Relaxed structures: P4/nmm Bi2OS2(001) on Fd-3m C(100)

2 cells of Bi2OS2(001) on 5 of C(100), with [1-10] along [01-3]; the film is strained by +0.7% and +0.7% in the plane and −0.4% along its normal. The learned potential PET-MAD placed the film on the substrate, for up to three pairs of terminations. DFT then relaxed up to 6 Å on each side of the interface, with the rest of the substrate held and the rest of the film rigid, and the same atoms of each slab alone.

The strained slab of P4/nmm Bi2OS2(001) alone (16 Bi, 8 O and 16 S atoms), relaxed in r2SCAN+rVV10:
40
Lattice="2.5165 5.0329 0 -5.0329 2.5165 0 0 0 38.4" pbc="T T F"
S -1.943 1.18 6.906
S -3.203 4.934 6.899
Bi -4.546 2.426 7.215
Bi -0.784 3.68 7.214
S -4.515 2.421 9.698
S -0.741 3.679 9.699
Bi -2 1.165 11.02
Bi -3.258 4.94 11.02
O -0.112 1.793 12.266
O -2.629 3.051 12.266
O 1.146 4.309 12.266
O -1.37 5.567 12.266
Bi -4.514 2.424 13.512
Bi -0.739 3.682 13.512
S -2 1.162 14.858
S -3.258 4.937 14.858
Bi -2.001 1.162 17.361
Bi -3.259 4.937 17.361
S -4.514 2.425 17.702
S -0.74 3.683 17.702
S -1.996 1.167 20.701
S -3.254 4.942 20.701
Bi -4.517 2.421 21.043
Bi -0.743 3.679 21.043
S -4.516 2.422 23.546
S -0.741 3.68 23.546
Bi -2 1.165 24.888
Bi -3.258 4.94 24.888
O -0.112 1.793 26.134
O -2.629 3.051 26.133
O 1.146 4.309 26.133
O -1.37 5.567 26.134
Bi -4.514 2.424 27.38
Bi -0.739 3.682 27.38
S -2 1.163 28.702
S -3.258 4.938 28.702
Bi -2.035 1.156 31.184
Bi -3.293 4.931 31.184
S -4.45 2.442 31.501
S -0.675 3.7 31.501
